Relaxed point defects in Ga2S3 (C2/c)

Each is one defect in a periodic cell, named by the atoms that it adds and removes. Nearby atoms may have rearranged, and its site needn't be the most stable one. Unless it was free, the lattice is the bulk crystal's, which may come from another functional.

One S vacancy (Ga24S35, charge +2), loosely relaxed in r2SCAN:
59
Lattice="11.0235 0 -0.0286 5.5117 -9.753 -0.0143 1.2149 0 -12.6683" pbc="T T T"
Ga 13.725 -7.65 -11.732
Ga 8.187 -4.312 -11.678
S 4.344 -2.39 -11.676
S 15.733 -8.717 -11.392
S 10.313 -5.279 -11.298
S 6.517 -5.639 -11.161
S 11.871 -8.767 -11.126
S 12.176 -1.968 -10.885
S 13.791 -5.556 -10.822
S 8.13 -2.206 -10.821
Ga 4.784 -4.378 -10.635
Ga 10.166 -1.113 -10.604
Ga 10.668 -7.216 -10.228
Ga 13.601 -5.383 -8.477
Ga 7.983 -2.137 -8.46
S 4.555 -4.198 -8.287
S 9.999 -1.025 -8.264
S 6.228 -7.43 -8.121
S 10.007 -7.428 -8.055
S 11.869 -4.118 -7.959
S 6.295 -0.853 -7.894
S 13.546 -7.517 -7.662
Ga 8.004 -8.532 -7.611
S 8.069 -4.268 -7.609
S 2.521 -1.014 -7.618
Ga 15.551 -8.66 -7.396
Ga 4.581 -2.103 -7.342
Ga 10.132 -5.232 -7.219
Ga 13.248 -7.628 -5.333
Ga 7.708 -4.36 -5.294
Ga 2.199 -1.239 -5.275
S 15.292 -8.719 -5.068
S 4.253 -2.266 -5.017
S 9.773 -5.418 -4.927
S 11.389 -2.391 -4.901
S 6.013 -5.66 -4.784
S 11.525 -8.859 -4.734
S 7.828 -8.732 -4.669
S 13.272 -5.484 -4.498
S 7.711 -2.219 -4.461
Ga 9.835 -7.587 -4.171
Ga 4.3 -4.411 -4.224
Ga 9.742 -1.105 -4.225
Ga 7.382 -8.61 -2.267
Ga 13.089 -5.39 -2.181
Ga 7.452 -2.109 -2.151
S 9.415 -7.494 -1.86
S 4.052 -4.277 -1.898
S 9.48 -0.991 -1.867
S 2.01 -1.133 -1.833
S 5.725 -7.415 -1.5
S 11.277 -4.131 -1.531
S 12.919 -7.512 -1.374
S 5.798 -0.861 -1.405
S 7.455 -4.262 -1.313
Ga 4.019 -2.112 -1.115
Ga 14.966 -8.617 -1.01
Ga 9.427 -5.378 -0.937
Ga 12.012 -2.322 -0.096

One S vacancy (Ga24S35, charge -2), relaxed in r2SCAN:
59
Lattice="11.0235 0 -0.0286 5.5117 -9.753 -0.0143 1.2149 0 -12.6683" pbc="T T T"
Ga 7.664 -4.602 -12.107
Ga 13.76 -7.664 -11.643
Ga 2.875 -1.222 -11.627
S 15.823 -8.751 -11.372
S 10.122 -5.513 -11.414
S 4.773 -2.433 -11.315
S 12.02 -8.918 -11.142
S 12.072 -2.336 -11.105
S 8.341 -8.798 -10.846
S 13.929 -5.58 -10.835
S 8.393 -2.284 -10.832
Ga 10.347 -7.587 -10.615
Ga 10.313 -1.15 -10.503
Ga 5.415 -4.998 -10.243
Ga 7.997 -8.635 -8.557
Ga 13.473 -5.333 -8.601
Ga 7.944 -2.086 -8.632
S 9.985 -7.483 -8.254
S 9.97 -0.96 -8.166
S 6.243 -7.379 -8.031
S 11.71 -4.137 -8.01
S 4.381 -4.299 -7.935
S 6.218 -0.908 -7.898
S 13.491 -7.483 -7.684
S 7.977 -4.217 -7.682
S 2.477 -0.976 -7.614
Ga 15.519 -8.579 -7.409
Ga 9.978 -5.352 -7.434
Ga 4.488 -2.151 -7.327
Ga 13.186 -7.54 -5.378
Ga 7.676 -4.27 -5.352
Ga 2.18 -1.04 -5.294
S 15.237 -8.624 -5.066
S 9.685 -5.418 -5.08
S 4.202 -2.117 -4.961
S 11.448 -8.757 -4.773
S 5.928 -5.512 -4.828
S 11.465 -2.277 -4.784
S 7.721 -2.098 -4.6
S 13.237 -5.438 -4.475
S 7.713 -8.674 -4.441
Ga 9.727 -7.52 -4.162
Ga 4.218 -4.279 -4.191
Ga 9.744 -1.018 -4.243
Ga 7.498 -2.191 -2.241
Ga 7.478 -8.633 -2.087
Ga 12.998 -5.397 -2.117
S 9.488 -7.491 -1.85
S 3.971 -4.241 -1.866
S 9.482 -0.984 -1.919
S 7.628 -4.379 -1.813
S 5.727 -7.405 -1.495
S 11.308 -4.165 -1.472
S 5.804 -0.977 -1.517
S 12.976 -7.545 -1.329
S 2.021 -1.018 -1.294
Ga 14.988 -8.646 -0.992
Ga 9.502 -5.341 -0.944
Ga 4.051 -2.145 -0.831

One S vacancy (Ga24S35, charge +1, atomic moments summing to 0.6 μB), loosely relaxed in r2SCAN:
59
Lattice="11.0235 0 -0.0286 5.5117 -9.753 -0.0143 1.2149 0 -12.6683" pbc="T T T"
Ga 13.757 -7.699 -11.732
Ga 8.227 -4.327 -11.713
S 4.362 -2.421 -11.67
S 15.777 -8.737 -11.405
S 10.304 -5.279 -11.358
S 11.88 -8.749 -11.219
S 6.544 -5.63 -11.149
S 8.144 -2.211 -10.852
S 12.215 -1.946 -10.856
S 13.81 -5.583 -10.82
Ga 4.801 -4.404 -10.606
Ga 10.18 -1.133 -10.597
Ga 11.072 -7.068 -10.032
Ga 13.552 -5.378 -8.485
Ga 7.957 -2.147 -8.491
S 4.519 -4.198 -8.268
S 9.962 -1.025 -8.266
S 6.201 -7.481 -8.168
S 9.996 -7.433 -7.999
S 11.861 -4.095 -7.893
S 6.264 -0.866 -7.928
S 13.517 -7.521 -7.666
S 8.055 -4.274 -7.634
S 2.496 -0.966 -7.615
Ga 15.535 -8.646 -7.407
Ga 8.005 -8.428 -7.358
Ga 4.522 -2.079 -7.366
Ga 10.122 -5.282 -7.24
Ga 13.224 -7.626 -5.346
Ga 7.69 -4.344 -5.33
Ga 2.173 -1.249 -5.32
S 15.272 -8.711 -5.074
S 4.229 -2.264 -5.024
S 9.747 -5.389 -4.927
S 11.371 -2.389 -4.884
S 5.997 -5.65 -4.811
S 11.509 -8.838 -4.701
S 7.805 -8.736 -4.646
S 13.257 -5.482 -4.501
S 7.69 -2.199 -4.501
Ga 9.803 -7.556 -4.188
Ga 4.285 -4.405 -4.238
Ga 9.723 -1.093 -4.24
Ga 7.403 -8.631 -2.229
Ga 13.088 -5.401 -2.182
Ga 7.435 -2.125 -2.185
S 9.427 -7.493 -1.875
S 4.054 -4.294 -1.908
S 9.461 -0.998 -1.889
S 2.002 -1.158 -1.812
S 5.74 -7.427 -1.493
S 11.289 -4.138 -1.524
S 12.945 -7.522 -1.381
S 7.437 -4.27 -1.379
S 5.785 -0.875 -1.434
Ga 4.013 -2.13 -1.118
Ga 14.98 -8.63 -1.021
Ga 9.415 -5.381 -0.935
Ga 12.03 -2.37 -0.061

One Ga vacancy (Ga23S36, charge -3), loosely relaxed in r2SCAN:
59
Lattice="11.0235 0 -0.0286 5.5117 -9.753 -0.0143 1.2149 0 -12.6683" pbc="T T T"
Ga 8.374 -4.325 -11.652
Ga 2.856 -0.998 -11.697
Ga 13.872 -7.609 -11.596
S 8.527 -8.552 -11.542
S 15.915 -8.692 -11.396
S 10.382 -5.458 -11.35
S 4.844 -2.224 -11.316
S 6.631 -5.537 -11.068
S 12.15 -2.237 -11.104
S 12.158 -8.787 -10.948
S 13.909 -5.467 -10.794
S 8.425 -2.205 -10.827
Ga 10.273 -7.645 -10.413
Ga 4.897 -4.353 -10.4
Ga 10.443 -1.031 -10.405
Ga 13.512 -5.365 -8.463
Ga 8.018 -2.141 -8.497
S 6.107 -7.438 -8.284
S 9.794 -7.51 -8.239
S 9.945 -0.933 -8.168
S 4.517 -4.266 -8.104
S 11.794 -4.093 -7.924
S 6.27 -0.968 -7.889
S 8.056 -4.285 -7.713
S 13.343 -7.498 -7.647
S 2.617 -0.885 -7.626
Ga 15.519 -8.427 -7.469
Ga 10.114 -5.479 -7.513
Ga 4.437 -2.094 -7.308
Ga 2.161 -1.115 -5.469
Ga 13.145 -7.63 -5.352
Ga 7.723 -4.406 -5.435
S 15.167 -8.707 -5.093
S 9.726 -5.533 -5.112
S 4.194 -2.252 -4.94
S 11.435 -2.303 -4.791
S 5.996 -5.596 -4.744
S 11.46 -8.846 -4.641
S 13.269 -5.504 -4.468
S 7.726 -2.286 -4.515
S 7.702 -8.814 -4.402
Ga 9.649 -7.642 -4.231
Ga 9.711 -1.067 -4.247
Ga 4.269 -4.361 -4.147
Ga 12.926 -5.431 -2.17
Ga 7.404 -2.201 -2.207
Ga 7.42 -8.732 -2.005
S 9.403 -7.532 -1.871
S 9.375 -1.031 -1.909
S 5.571 -7.513 -1.823
S 3.935 -4.342 -1.8
S 11.179 -4.204 -1.624
S 5.688 -0.988 -1.538
S 1.9 -1.206 -1.41
S 12.914 -7.538 -1.289
S 7.447 -4.311 -1.328
Ga 14.93 -8.675 -1.022
Ga 9.464 -5.436 -0.97
Ga 3.937 -2.205 -0.961

One Ga vacancy (Ga23S36, charge -2, atomic moments summing to 0.6 μB), loosely relaxed in r2SCAN:
59
Lattice="11.0235 0 -0.0286 5.5117 -9.753 -0.0143 1.2149 0 -12.6683" pbc="T T T"
Ga 2.828 -1.014 -11.735
S 8.482 -8.557 -11.61
Ga 13.803 -7.608 -11.631
Ga 8.366 -4.342 -11.625
S 15.864 -8.679 -11.388
S 10.367 -5.472 -11.337
S 4.842 -2.188 -11.33
S 12.132 -2.263 -11.135
S 6.607 -5.542 -11.035
S 12.127 -8.784 -10.887
S 13.889 -5.454 -10.836
S 8.405 -2.204 -10.811
Ga 10.214 -7.659 -10.459
Ga 4.867 -4.31 -10.469
Ga 10.423 -1.05 -10.48
Ga 13.509 -5.353 -8.52
Ga 8.03 -2.102 -8.486
S 9.672 -7.532 -8.266
S 10.033 -0.954 -8.195
S 6.262 -7.428 -8.079
S 4.527 -4.29 -8.149
S 11.781 -4.148 -7.913
S 6.28 -0.935 -7.875
S 13.481 -7.495 -7.678
S 8.079 -4.233 -7.683
S 2.598 -0.958 -7.634
Ga 10.087 -5.511 -7.487
Ga 15.555 -8.541 -7.395
Ga 4.477 -2.109 -7.298
Ga 13.178 -7.616 -5.359
Ga 7.737 -4.384 -5.394
Ga 2.181 -1.141 -5.442
S 15.203 -8.711 -5.075
S 9.729 -5.534 -5.107
S 4.22 -2.257 -4.947
S 11.438 -2.335 -4.813
S 11.476 -8.838 -4.703
S 6.005 -5.595 -4.75
S 13.277 -5.494 -4.482
S 7.745 -2.27 -4.482
S 7.722 -8.834 -4.396
Ga 9.667 -7.647 -4.227
Ga 9.744 -1.089 -4.211
Ga 4.277 -4.368 -4.137
Ga 12.908 -5.415 -2.176
Ga 7.407 -2.187 -2.172
Ga 7.416 -8.723 -1.979
S 5.563 -7.486 -1.855
S 9.401 -7.521 -1.876
S 9.376 -0.994 -1.885
S 3.918 -4.328 -1.798
S 11.163 -4.191 -1.626
S 5.687 -0.961 -1.541
S 1.883 -1.208 -1.43
S 12.881 -7.534 -1.303
S 7.43 -4.302 -1.295
Ga 14.922 -8.62 -1.027
Ga 9.453 -5.427 -0.97
Ga 3.932 -2.18 -0.985

One interstitial S atom (Ga24S37, charge -2), relaxed in r2SCAN:
61
Lattice="11.0235 0 -0.0286 5.5117 -9.753 -0.0143 1.2149 0 -12.6683" pbc="T T T"
S 11.276 -0.917 -12.653
Ga 8.27 -4.269 -11.786
Ga 2.545 -1.232 -11.761
Ga 13.799 -7.534 -11.512
S 10.26 -5.446 -11.413
S 4.841 -2.176 -11.412
S 11.989 -8.784 -11.264
S 6.536 -5.497 -11.159
S 13.744 -5.33 -10.907
S 8.335 -8.808 -10.817
S 8.461 -2.199 -10.845
S 15.722 -8.373 -10.688
Ga 10.281 -7.593 -10.599
Ga 4.798 -4.261 -10.567
Ga 10.626 -1.235 -10.498
S 12.556 -2.463 -10.253
Ga 13.474 -5.271 -8.611
Ga 8.05 -2.152 -8.571
Ga 8.082 -8.655 -8.534
S 10.097 -7.521 -8.262
S 4.5 -4.234 -8.23
S 10.05 -1.024 -8.177
S 6.288 -0.945 -7.997
S 6.471 -7.392 -7.759
S 13.539 -7.432 -7.834
S 8.029 -4.347 -7.819
Ga 15.588 -8.536 -7.67
S 11.803 -4.172 -7.698
S 2.58 -0.956 -7.515
Ga 10.038 -5.43 -7.363
Ga 4.555 -2.131 -7.315
Ga 13.201 -7.672 -5.495
Ga 7.529 -4.513 -5.526
S 15.222 -8.74 -5.389
Ga 2.152 -1.119 -5.247
S 9.579 -5.522 -5.069
S 11.4 -8.851 -4.953
S 4.165 -2.282 -4.999
S 5.78 -5.707 -4.916
S 7.605 -2.39 -4.803
S 11.444 -2.379 -4.779
Ga 9.614 -1.153 -4.604
S 7.69 -8.76 -4.37
S 13.191 -5.628 -4.419
Ga 9.716 -7.64 -4.209
Ga 4.144 -4.424 -4.188
S 8.97 -0.477 -2.626
Ga 7.439 -2.059 -2.46
Ga 13.008 -5.557 -2.051
Ga 7.489 -8.689 -2.031
S 9.535 -7.511 -1.882
S 3.961 -4.336 -1.867
S 5.647 -0.974 -1.737
S 11.307 -4.222 -1.554
S 7.555 -4.155 -1.417
S 1.965 -1.126 -1.382
S 5.914 -7.345 -1.281
S 13.216 -7.598 -1.08
Ga 9.494 -5.371 -1.041
Ga 3.986 -2.194 -1.02
Ga 15.309 -8.448 -0.241

One interstitial S atom (Ga24S37, charge -1, atomic moments summing to 0.7 μB), loosely relaxed in r2SCAN:
61
Lattice="11.0235 0 -0.0286 5.5117 -9.753 -0.0143 1.2149 0 -12.6683" pbc="T T T"
Ga 8.274 -4.28 -11.778
Ga 2.644 -1.192 -11.764
Ga 13.795 -7.547 -11.538
S 10.269 -5.436 -11.406
S 4.818 -2.19 -11.39
S 11.994 -8.789 -11.255
S 6.534 -5.506 -11.155
S 13.759 -5.363 -10.856
S 8.36 -2.181 -10.868
S 8.32 -8.788 -10.833
S 15.772 -8.424 -10.746
Ga 10.283 -7.584 -10.593
Ga 10.427 -1.077 -10.611
Ga 4.799 -4.286 -10.535
S 12.344 -2.313 -10.43
Ga 8.023 -2.153 -8.558
Ga 8.056 -8.671 -8.529
Ga 13.507 -5.339 -8.546
S 10.073 -7.528 -8.265
S 4.51 -4.247 -8.207
S 10.013 -1.038 -8.193
S 6.272 -0.936 -7.991
S 13.561 -7.488 -7.766
S 6.428 -7.416 -7.768
S 8.026 -4.349 -7.819
S 11.809 -4.166 -7.789
S 2.554 -0.996 -7.555
Ga 15.599 -8.608 -7.529
Ga 10.05 -5.419 -7.39
Ga 4.551 -2.134 -7.319
Ga 7.573 -4.514 -5.523
Ga 13.225 -7.674 -5.434
Ga 2.181 -1.11 -5.267
S 15.249 -8.766 -5.248
S 9.63 -5.511 -5.085
S 4.19 -2.268 -5.003
S 11.439 -8.861 -4.893
S 5.825 -5.691 -4.885
S 7.644 -2.377 -4.777
S 11.502 -2.397 -4.744
Ga 9.676 -1.207 -4.531
S 7.722 -8.75 -4.392
S 13.209 -5.608 -4.419
Ga 9.749 -7.625 -4.212
Ga 4.17 -4.411 -4.192
S 8.944 -0.544 -2.513
Ga 7.362 -2.139 -2.447
Ga 7.52 -8.666 -2.056
Ga 13.013 -5.519 -2.061
S 9.56 -7.505 -1.881
S 3.973 -4.321 -1.867
S 5.642 -0.972 -1.711
S 11.31 -4.205 -1.53
S 7.537 -4.194 -1.412
S 1.964 -1.1 -1.376
S 5.93 -7.315 -1.341
S 13.229 -7.571 -1.092
Ga 9.507 -5.373 -1.033
Ga 3.974 -2.193 -1.013
Ga 15.337 -8.403 -0.305
S 9.978 -0.923 -0.231

One interstitial S atom (Ga24S37, charge -3, atomic moments summing to 0.6 μB), loosely relaxed in r2SCAN:
61
Lattice="11.0235 0 -0.0286 5.5117 -9.753 -0.0143 1.2149 0 -12.6683" pbc="T T T"
S 11.351 -1.009 -12.654
Ga 8.241 -4.294 -11.793
Ga 2.555 -1.264 -11.75
Ga 13.821 -7.519 -11.467
S 10.24 -5.456 -11.425
S 4.868 -2.19 -11.408
S 11.99 -8.769 -11.282
S 6.503 -5.528 -11.17
S 13.73 -5.306 -10.893
S 8.477 -2.243 -10.854
S 8.332 -8.812 -10.829
Ga 10.276 -7.603 -10.604
S 15.652 -8.493 -10.545
Ga 4.788 -4.268 -10.544
Ga 10.674 -1.284 -10.46
S 12.631 -2.463 -10.173
Ga 8.053 -8.628 -8.551
Ga 13.413 -5.207 -8.6
Ga 8.087 -2.208 -8.569
S 10.09 -7.53 -8.27
S 4.477 -4.234 -8.21
S 10.077 -1.181 -8.116
Ga 15.495 -8.579 -8.012
S 6.325 -0.976 -8.001
S 13.431 -7.346 -7.846
S 7.977 -4.401 -7.823
S 6.444 -7.461 -7.692
S 11.723 -4.119 -7.716
S 2.623 -0.93 -7.501
Ga 10.01 -5.442 -7.376
Ga 4.575 -2.125 -7.309
S 15.183 -8.753 -5.583
Ga 13.202 -7.652 -5.532
Ga 7.529 -4.509 -5.518
Ga 2.178 -1.089 -5.247
S 9.587 -5.51 -5.071
S 4.18 -2.281 -4.989
S 11.412 -8.839 -4.946
S 5.787 -5.701 -4.885
S 7.652 -2.389 -4.788
S 11.471 -2.315 -4.709
Ga 9.638 -1.064 -4.62
S 7.713 -8.733 -4.37
S 13.19 -5.623 -4.407
Ga 9.734 -7.623 -4.213
Ga 4.137 -4.422 -4.173
S 8.932 -0.379 -2.649
Ga 7.468 -2.027 -2.463
Ga 7.542 -8.679 -2.032
Ga 12.946 -5.535 -2.033
S 9.581 -7.481 -1.882
S 3.932 -4.332 -1.858
S 5.659 -0.968 -1.742
S 11.269 -4.152 -1.552
S 7.537 -4.14 -1.429
S 2.014 -1.109 -1.38
S 5.934 -7.386 -1.299
S 13.24 -7.542 -1.023
Ga 9.482 -5.341 -1.049
Ga 4.009 -2.196 -1.018
Ga 15.341 -8.522 -0.224

One interstitial Ga atom (Ga25S36, charge +3), loosely relaxed in r2SCAN:
61
Lattice="11.0235 0 -0.0286 5.5117 -9.753 -0.0143 1.2149 0 -12.6683" pbc="T T T"
Ga 13.681 -7.568 -11.815
Ga 2.716 -1.206 -11.824
Ga 8.396 -4.342 -11.749
S 15.759 -8.832 -11.445
S 6.376 -5.485 -11.413
S 10.347 -5.44 -11.373
S 4.783 -2.171 -11.403
S 12.008 -8.836 -11.157
S 12.079 -2.42 -11.105
S 13.795 -5.523 -10.83
S 8.286 -2.269 -10.825
S 8.347 -8.774 -10.732
Ga 6.374 -7.532 -10.452
Ga 4.656 -4.242 -10.491
Ga 10.345 -1.264 -10.457
Ga 10.413 -7.5 -10.449
Ga 13.527 -5.455 -8.482
Ga 7.977 -2.224 -8.469
Ga 8.257 -8.805 -8.309
S 6.305 -7.541 -8.152
S 4.543 -4.336 -8.205
S 10.028 -1.109 -8.176
S 10.114 -7.499 -8.142
S 6.251 -0.958 -7.994
S 11.838 -4.166 -7.943
S 13.511 -7.606 -7.714
S 8.049 -4.358 -7.667
S 2.511 -1.152 -7.612
Ga 15.468 -8.734 -7.395
Ga 10.112 -5.336 -7.255
Ga 4.585 -2.203 -7.281
Ga 13.216 -7.682 -5.354
Ga 7.691 -4.438 -5.324
Ga 2.214 -1.208 -5.247
S 15.286 -8.775 -5.1
S 9.744 -5.489 -4.974
S 4.263 -2.279 -4.987
S 11.487 -8.919 -4.804
S 5.956 -5.698 -4.834
S 11.496 -2.444 -4.773
S 13.258 -5.539 -4.553
S 7.757 -8.779 -4.539
S 7.729 -2.283 -4.543
Ga 9.769 -1.195 -4.255
Ga 9.791 -7.656 -4.198
Ga 4.261 -4.44 -4.206
Ga 7.431 -8.647 -2.228
Ga 12.924 -5.385 -2.248
Ga 7.39 -2.151 -2.237
S 9.444 -7.551 -1.879
S 3.925 -4.298 -1.887
S 9.432 -1.049 -1.928
S 5.739 -7.442 -1.455
S 11.234 -4.174 -1.54
S 5.711 -0.914 -1.546
S 12.935 -7.556 -1.407
S 7.436 -4.306 -1.368
S 1.903 -1.056 -1.411
Ga 14.955 -8.658 -1.249
Ga 9.474 -5.409 -1.091
Ga 3.95 -2.152 -1.098

One interstitial Ga atom (Ga25S36, charge +1), relaxed in r2SCAN:
61
Lattice="11.0235 0 -0.0286 5.5117 -9.753 -0.0143 1.2149 0 -12.6683" pbc="T T T"
Ga 11.079 -2.877 -12.67
Ga 13.838 -7.597 -11.668
Ga 8.287 -4.34 -11.73
Ga 2.995 -0.979 -11.605
S 10.329 -5.457 -11.465
S 15.89 -8.693 -11.371
S 4.938 -2.196 -11.364
S 12.106 -8.825 -11.099
S 6.576 -5.563 -11.091
S 13.86 -5.451 -10.863
S 8.391 -8.629 -10.823
S 8.478 -2.225 -10.806
S 12.356 -2.127 -10.656
Ga 10.415 -7.557 -10.489
Ga 4.855 -4.327 -10.493
Ga 10.406 -0.987 -10.341
Ga 8.047 -8.603 -8.484
Ga 13.517 -5.369 -8.527
Ga 7.987 -2.138 -8.504
S 10.061 -7.467 -8.185
S 4.501 -4.24 -8.191
S 9.991 -0.97 -8.094
S 6.251 -0.896 -7.983
S 6.301 -7.372 -7.946
S 11.798 -4.129 -7.923
S 13.538 -7.512 -7.715
S 8.018 -4.284 -7.696
S 2.524 -0.988 -7.642
Ga 15.582 -8.555 -7.334
Ga 10.057 -5.343 -7.335
Ga 4.539 -2.113 -7.333
Ga 13.138 -7.631 -5.408
Ga 7.63 -4.4 -5.392
Ga 2.142 -1.146 -5.349
S 15.19 -8.677 -5.037
S 9.656 -5.493 -5.029
S 4.172 -2.233 -5.025
S 11.414 -8.873 -4.831
S 5.894 -5.615 -4.793
S 11.43 -2.353 -4.754
S 7.679 -2.25 -4.586
S 7.654 -8.778 -4.521
S 13.182 -5.505 -4.543
Ga 9.676 -7.655 -4.255
Ga 9.686 -1.095 -4.302
Ga 4.173 -4.375 -4.214
Ga 7.301 -2.2 -2.291
Ga 7.338 -8.729 -2.216
Ga 12.911 -5.472 -2.231
S 9.299 -0.974 -1.973
S 9.378 -7.649 -1.913
S 3.844 -4.299 -1.877
S 11.055 -4.301 -1.744
S 5.608 -0.945 -1.667
S 5.668 -7.441 -1.594
S 7.281 -4.355 -1.426
S 12.902 -7.57 -1.332
S 1.837 -1.087 -1.258
Ga 9.28 -5.544 -1.139
Ga 14.941 -8.631 -1.041
Ga 3.902 -2.178 -1.035

One interstitial Ga atom (Ga25S36, charge +2, atomic moments summing to 0.7 μB), relaxed in r2SCAN:
61
Lattice="11.0235 0 -0.0286 5.5117 -9.753 -0.0143 1.2149 0 -12.6683" pbc="T T T"
Ga 13.716 -7.601 -11.811
Ga 8.358 -4.284 -11.784
Ga 2.732 -1.177 -11.779
S 6.321 -5.278 -11.593
S 15.715 -8.863 -11.484
S 10.288 -5.464 -11.379
S 4.789 -2.134 -11.389
S 12.021 -8.837 -11.164
S 12.058 -2.407 -11.153
S 13.809 -5.53 -10.839
S 8.3 -2.237 -10.817
S 8.384 -8.83 -10.722
Ga 10.385 -7.55 -10.475
Ga 4.656 -4.202 -10.509
Ga 10.348 -1.229 -10.474
Ga 6.382 -7.366 -10.414
Ga 13.537 -5.488 -8.501
Ga 8.009 -2.216 -8.472
Ga 8.227 -8.826 -8.329
S 10.113 -7.53 -8.156
S 4.546 -4.339 -8.219
S 10.051 -1.102 -8.173
S 6.274 -0.965 -7.975
S 6.373 -7.564 -7.921
S 11.844 -4.207 -7.939
S 13.564 -7.628 -7.7
S 8.055 -4.36 -7.679
S 2.524 -1.181 -7.615
Ga 15.546 -8.74 -7.33
Ga 10.105 -5.382 -7.281
Ga 4.595 -2.211 -7.294
Ga 13.211 -7.688 -5.361
Ga 7.688 -4.438 -5.339
Ga 2.216 -1.207 -5.262
S 15.267 -8.779 -5.04
S 9.732 -5.502 -4.989
S 4.268 -2.274 -4.995
S 11.471 -8.911 -4.806
S 5.948 -5.685 -4.829
S 11.493 -2.439 -4.779
S 13.244 -5.541 -4.567
S 7.733 -2.281 -4.558
S 7.744 -8.792 -4.517
Ga 9.769 -7.66 -4.19
Ga 4.245 -4.429 -4.222
Ga 9.77 -1.195 -4.229
Ga 12.92 -5.402 -2.256
Ga 7.39 -2.152 -2.25
Ga 7.422 -8.672 -2.201
S 9.436 -7.559 -1.873
S 3.907 -4.289 -1.918
S 9.427 -1.066 -1.915
S 5.695 -0.932 -1.568
S 5.731 -7.455 -1.458
S 11.234 -4.192 -1.538
S 12.935 -7.562 -1.42
S 7.46 -4.297 -1.398
S 1.891 -1.072 -1.396
Ga 14.951 -8.677 -1.2
Ga 9.474 -5.421 -1.064
Ga 3.938 -2.161 -1.07

S in place of one Ga atom (Ga23S37, charge +3), loosely relaxed in r2SCAN:
60
Lattice="11.0235 0 -0.0286 5.5117 -9.753 -0.0143 1.2149 0 -12.6683" pbc="T T T"
Ga 2.702 -1.318 -12.038
S 8.126 -8.663 -11.663
Ga 13.714 -7.597 -11.726
Ga 8.274 -4.295 -11.704
S 10.317 -5.391 -11.405
S 4.756 -2.184 -11.406
S 15.757 -8.678 -11.232
S 12.012 -2.351 -11.174
S 11.958 -8.81 -11.098
S 6.566 -5.527 -11.03
Ga 10.174 -7.558 -10.887
S 13.825 -5.472 -10.888
S 8.296 -2.182 -10.811
Ga 4.793 -4.311 -10.531
Ga 10.317 -1.104 -10.504
Ga 13.48 -5.417 -8.585
S 7.816 -8.701 -8.485
S 9.616 -7.61 -8.471
Ga 8.003 -2.103 -8.495
S 11.583 -4.334 -8.241
S 4.407 -4.191 -8.215
S 10.077 -1.028 -8.167
S 6.297 -0.83 -7.914
S 13.59 -7.529 -7.702
S 7.924 -4.236 -7.638
S 2.529 -0.854 -7.517
S 6.57 -7.546 -7.379
Ga 15.534 -8.694 -7.277
Ga 9.895 -5.37 -7.334
Ga 4.627 -2.103 -7.303
Ga 13.158 -7.597 -5.378
Ga 7.661 -4.317 -5.303
Ga 2.177 -1.044 -5.135
S 15.198 -8.682 -4.989
S 9.702 -5.429 -5.046
S 4.19 -2.192 -5.01
S 11.382 -8.828 -4.942
S 11.437 -2.315 -4.902
S 5.921 -5.61 -4.839
S 13.201 -5.466 -4.54
S 7.721 -2.185 -4.471
S 7.704 -8.645 -4.359
Ga 9.783 -7.546 -4.184
Ga 4.2 -4.371 -4.219
Ga 9.748 -1.092 -4.2
Ga 12.98 -5.39 -2.205
Ga 7.461 -2.098 -2.157
Ga 7.812 -8.822 -2.094
S 4.033 -4.395 -1.873
S 9.648 -7.46 -1.84
S 9.522 -0.988 -1.844
S 11.276 -4.126 -1.617
S 2.034 -1.271 -1.619
S 5.744 -0.899 -1.51
S 13.053 -7.55 -1.355
S 7.447 -4.246 -1.354
Ga 9.492 -5.287 -1.046
Ga 4.082 -2.257 -1.024
Ga 14.949 -8.722 -0.816
S 6.196 -7.784 -0.745

S in place of one Ga atom (Ga23S37, charge +1), loosely relaxed in r2SCAN:
60
Lattice="11.0235 0 -0.0286 5.5117 -9.753 -0.0143 1.2149 0 -12.6683" pbc="T T T"
Ga 2.83 -1.147 -11.859
S 8.442 -8.624 -11.719
Ga 13.846 -7.608 -11.692
Ga 8.34 -4.382 -11.659
S 15.898 -8.678 -11.382
S 10.391 -5.459 -11.379
S 4.872 -2.187 -11.41
S 6.63 -5.584 -10.951
S 12.181 -2.303 -11.036
Ga 10.291 -7.692 -10.909
S 13.912 -5.459 -10.883
S 12.194 -8.784 -10.83
S 8.403 -2.231 -10.83
Ga 10.414 -1.075 -10.585
Ga 4.881 -4.299 -10.544
Ga 13.522 -5.399 -8.595
S 7.852 -8.676 -8.485
Ga 8.071 -2.121 -8.526
S 9.667 -7.634 -8.42
S 11.618 -4.363 -8.161
S 4.444 -4.165 -8.226
S 10.111 -0.992 -8.237
S 6.369 -0.871 -7.867
S 13.642 -7.49 -7.657
S 7.993 -4.248 -7.643
S 2.571 -0.864 -7.507
S 6.596 -7.548 -7.357
Ga 15.56 -8.705 -7.269
Ga 9.923 -5.454 -7.302
Ga 4.642 -2.094 -7.287
Ga 13.175 -7.614 -5.34
Ga 7.654 -4.357 -5.319
Ga 2.173 -1.046 -5.109
S 15.187 -8.751 -5.007
S 9.653 -5.528 -5.025
S 4.177 -2.228 -5.008
S 11.4 -8.836 -4.885
S 5.877 -5.606 -4.903
S 11.423 -2.333 -4.941
S 13.183 -5.488 -4.513
S 7.715 -2.254 -4.453
S 7.701 -8.741 -4.273
Ga 4.176 -4.392 -4.192
Ga 9.7 -7.666 -4.111
Ga 9.743 -1.149 -4.137
Ga 12.899 -5.392 -2.175
Ga 7.387 -2.143 -2.133
S 5.557 -7.42 -1.862
S 3.922 -4.305 -1.867
Ga 7.417 -8.64 -1.756
S 9.449 -7.484 -1.791
S 9.396 -1.011 -1.834
S 11.184 -4.113 -1.66
S 5.668 -0.882 -1.606
S 1.884 -1.193 -1.519
S 12.882 -7.539 -1.343
S 7.399 -4.287 -1.317
Ga 14.941 -8.592 -1.053
Ga 3.952 -2.149 -1.073
Ga 9.463 -5.326 -1.027
